Relaxed crystal structures

Sc3B4Cl (P-6m2), relaxed in r2SCAN:
{"group": "P-6m2", "cell": {"a": 3.199, "c": 10.751}, "sites": [["Sc", "1a", 0, 0, 0], ["Sc", "2g", 0, 0, 0.3148], ["B", "2h", "1/3", "2/3", 0.1629], ["B", "2i", "2/3", "1/3", 0.1672], ["Cl", "1d", "1/3", "2/3", 0.5]]}

Sc3B4Br (P-6m2), relaxed in r2SCAN:
{"group": "P-6m2", "cell": {"a": 3.233, "c": 11.013}, "sites": [["Sc", "1a", 0, 0, 0], ["Sc", "2g", 0, 0, 0.306], ["B", "2h", "1/3", "2/3", 0.1588], ["B", "2i", "2/3", "1/3", 0.1625], ["Br", "1d", "1/3", "2/3", 0.5]]}

Sc3B4Br (R-3m), relaxed in r2SCAN:
{"group": "R-3m", "cell": {"a": 3.237, "c": 33.218}, "sites": [["Sc", "3a", 0, 0, 0], ["Sc", "6c", 0, 0, 0.101], ["B", "6c", 0, 0, 0.3859], ["B", "6c", 0, 0, 0.7207], ["Br", "3b", 0, 0, 0.5]]}

Sc8B8N3Br (P3m1), relaxed in r2SCAN:
{"group": "P3m1", "cell": {"a": 3.184, "c": 25.921}, "sites": [["N", "1a", 0, 0, 0], ["N", "1b", "1/3", "2/3", 0.1007], ["N", "1c", "2/3", "1/3", 0.8993], ["Sc", "1c", "2/3", "1/3", 0.0495], ["Sc", "1b", "1/3", "2/3", 0.9506], ["Sc", "1a", 0, 0, 0.1485], ["Sc", "1a", 0, 0, 0.8515], ["Sc", "1a", 0, 0, 0.286], ["Sc", "1a", 0, 0, 0.7141], ["Sc", "1a", 0, 0, 0.418], ["Sc", "1a", 0, 0, 0.5821], ["B", "1b", "1/3", "2/3", 0.2201], ["B", "1c", "2/3", "1/3", 0.2187], ["B", "1b", "1/3", "2/3", 0.7813], ["B", "1c", "2/3", "1/3", 0.7799], ["B", "1b", "1/3", "2/3", 0.3545], ["B", "1c", "2/3", "1/3", 0.3557], ["B", "1b", "1/3", "2/3", 0.6453], ["B", "1c", "2/3", "1/3", 0.6445], ["Br", "1b", "1/3", "2/3", 0.5]]}

CsSc4B4O2N (R3m), relaxed in r2SCAN:
{"group": "R3m", "cell": {"a": 3.203, "c": 49.472}, "sites": [["Sc", "3a", 0, 0, 0], ["Sc", "3a", 0, 0, 0.0723], ["Sc", "3a", 0, 0, 0.1443], ["Sc", "3a", 0, 0, 0.863], ["N", "3a", 0, 0, 0.503], ["O", "3a", 0, 0, 0.218], ["O", "3a", 0, 0, 0.3123], ["Cs", "3a", 0, 0, 0.5976], ["B", "3a", 0, 0, 0.3712], ["B", "3a", 0, 0, 0.7032], ["B", "3a", 0, 0, 0.4404], ["B", "3a", 0, 0, 0.7745]]}

Sc4N3Br (P3m1), relaxed in r2SCAN:
{"group": "P3m1", "cell": {"a": 3.271, "c": 11.775}, "sites": [["N", "1a", 0, 0, 0], ["N", "1b", "1/3", "2/3", 0.2227], ["N", "1c", "2/3", "1/3", 0.7752], ["Sc", "1c", "2/3", "1/3", 0.1038], ["Sc", "1b", "1/3", "2/3", 0.8934], ["Sc", "1a", 0, 0, 0.3143], ["Sc", "1a", 0, 0, 0.6867], ["Br", "1b", "1/3", "2/3", 0.5087]]}

Sc4N3Br (P63/mmc), relaxed in r2SCAN:
{"group": "P6_3/mmc", "cell": {"a": 3.284, "c": 23.309}, "sites": [["N", "2a", 0, 0, 0], ["Sc", "4f", "1/3", "2/3", 0.9475], ["N", "4f", "1/3", "2/3", 0.1133], ["Sc", "4e", 0, 0, 0.1567], ["Br", "2d", "1/3", "2/3", 0.75]]}

Sc8B8N3Cl (P3m1), relaxed in r2SCAN:
{"group": "P3m1", "cell": {"a": 3.175, "c": 25.628}, "sites": [["Sc", "1a", 0, 0, 0], ["Sc", "1a", 0, 0, 0.1332], ["Sc", "1a", 0, 0, 0.2701], ["Sc", "1a", 0, 0, 0.4079], ["Sc", "1a", 0, 0, 0.5476], ["Sc", "1b", "1/3", "2/3", 0.6476], ["Sc", "1c", "2/3", "1/3", 0.7466], ["Sc", "1a", 0, 0, 0.8439], ["B", "1b", "1/3", "2/3", 0.0632], ["B", "1c", "2/3", "1/3", 0.0645], ["B", "1b", "1/3", "2/3", 0.2021], ["B", "1c", "2/3", "1/3", 0.202], ["B", "1b", "1/3", "2/3", 0.3392], ["B", "1c", "2/3", "1/3", 0.3393], ["B", "1b", "1/3", "2/3", 0.4764], ["B", "1c", "2/3", "1/3", 0.4751], ["N", "1c", "2/3", "1/3", 0.5957], ["N", "1a", 0, 0, 0.6979], ["N", "1b", "1/3", "2/3", 0.8016], ["Cl", "1c", "2/3", "1/3", 0.9212]]}

Sc7Ti3B12N3Cl (P3m1), relaxed in r2SCAN:
{"group": "P3m1", "cell": {"a": 3.118, "c": 31.895}, "sites": [["Sc", "1a", 0, 0, 0], ["Ti", "1a", 0, 0, 0.1018], ["Sc", "1a", 0, 0, 0.2077], ["Ti", "1a", 0, 0, 0.3138], ["Sc", "1a", 0, 0, 0.4194], ["Ti", "1a", 0, 0, 0.525], ["Sc", "1a", 0, 0, 0.6335], ["Sc", "1b", "1/3", "2/3", 0.7143], ["Sc", "1c", "2/3", "1/3", 0.7945], ["Sc", "1a", 0, 0, 0.8736], ["B", "1b", "1/3", "2/3", 0.0519], ["B", "1c", "2/3", "1/3", 0.0523], ["B", "1b", "1/3", "2/3", 0.1521], ["B", "1c", "2/3", "1/3", 0.1522], ["B", "1b", "1/3", "2/3", 0.2637], ["B", "1c", "2/3", "1/3", 0.2637], ["B", "1b", "1/3", "2/3", 0.3635], ["B", "1c", "2/3", "1/3", 0.3636], ["B", "1b", "1/3", "2/3", 0.4752], ["B", "1c", "2/3", "1/3", 0.4752], ["B", "1b", "1/3", "2/3", 0.5756], ["B", "1c", "2/3", "1/3", 0.5742], ["N", "1c", "2/3", "1/3", 0.6723], ["N", "1a", 0, 0, 0.7551], ["N", "1b", "1/3", "2/3", 0.8389], ["Cl", "1c", "2/3", "1/3", 0.9361]]}

Sc6HfB8N2Cl (R3m), relaxed in r2SCAN:
{"group": "R3m", "cell": {"a": 3.174, "c": 68.865}, "sites": [["Sc", "3a", 0, 0, 0], ["Sc", "3a", 0, 0, 0.0493], ["Hf", "3a", 0, 0, 0.0998], ["Sc", "3a", 0, 0, 0.1508], ["Sc", "3a", 0, 0, 0.2024], ["Sc", "3a", 0, 0, 0.5724], ["Sc", "3a", 0, 0, 0.9418], ["N", "3a", 0, 0, 0.8875], ["N", "3a", 0, 0, 0.2595], ["Cl", "3a", 0, 0, 0.6373], ["B", "3a", 0, 0, 0.3566], ["B", "3a", 0, 0, 0.6904], ["B", "3a", 0, 0, 0.4081], ["B", "3a", 0, 0, 0.7415], ["B", "3a", 0, 0, 0.4584], ["B", "3a", 0, 0, 0.7918], ["B", "3a", 0, 0, 0.5096], ["B", "3a", 0, 0, 0.8424]]}

Sc8B8N3Cl (R3m), relaxed in r2SCAN:
{"group": "R3m", "cell": {"a": 3.177, "c": 77.055}, "sites": [["Sc", "3a", 0, 0, 0], ["Sc", "3a", 0, 0, 0.0442], ["Sc", "3a", 0, 0, 0.0897], ["Sc", "3a", 0, 0, 0.1355], ["Sc", "3a", 0, 0, 0.1819], ["Sc", "3a", 0, 0, 0.8818], ["Sc", "3a", 0, 0, 0.5815], ["Sc", "3a", 0, 0, 0.2803], ["N", "3a", 0, 0, 0.5314], ["N", "3a", 0, 0, 0.232], ["N", "3a", 0, 0, 0.9333], ["Cl", "3a", 0, 0, 0.6398], ["B", "3a", 0, 0, 0.3542], ["B", "3a", 0, 0, 0.688], ["B", "3a", 0, 0, 0.4004], ["B", "3a", 0, 0, 0.7337], ["B", "3a", 0, 0, 0.4461], ["B", "3a", 0, 0, 0.7794], ["B", "3a", 0, 0, 0.4912], ["B", "3a", 0, 0, 0.825]]}

Sc8B8N3Cl (P-3m1), relaxed in r2SCAN:
{"group": "P-3m1", "cell": {"a": 3.177, "c": 53.236}, "sites": [["Sc", "2d", "1/3", "2/3", 0.0271], ["Sc", "2d", "1/3", "2/3", 0.0925], ["Sc", "2d", "1/3", "2/3", 0.1584], ["Sc", "2d", "1/3", "2/3", 0.2246], ["Sc", "2d", "1/3", "2/3", 0.2916], ["Sc", "2c", 0, 0, 0.3395], ["Sc", "2d", "1/3", "2/3", 0.6127], ["Sc", "2d", "1/3", "2/3", 0.4351], ["B", "2c", 0, 0, 0.0593], ["B", "2d", "1/3", "2/3", 0.941], ["B", "2c", 0, 0, 0.1255], ["B", "2d", "1/3", "2/3", 0.8745], ["B", "2c", 0, 0, 0.1914], ["B", "2d", "1/3", "2/3", 0.8085], ["B", "2c", 0, 0, 0.2575], ["B", "2d", "1/3", "2/3", 0.7432], ["N", "2d", "1/3", "2/3", 0.685], ["N", "2d", "1/3", "2/3", 0.3643], ["N", "2c", 0, 0, 0.4141], ["Cl", "2d", "1/3", "2/3", 0.532]]}
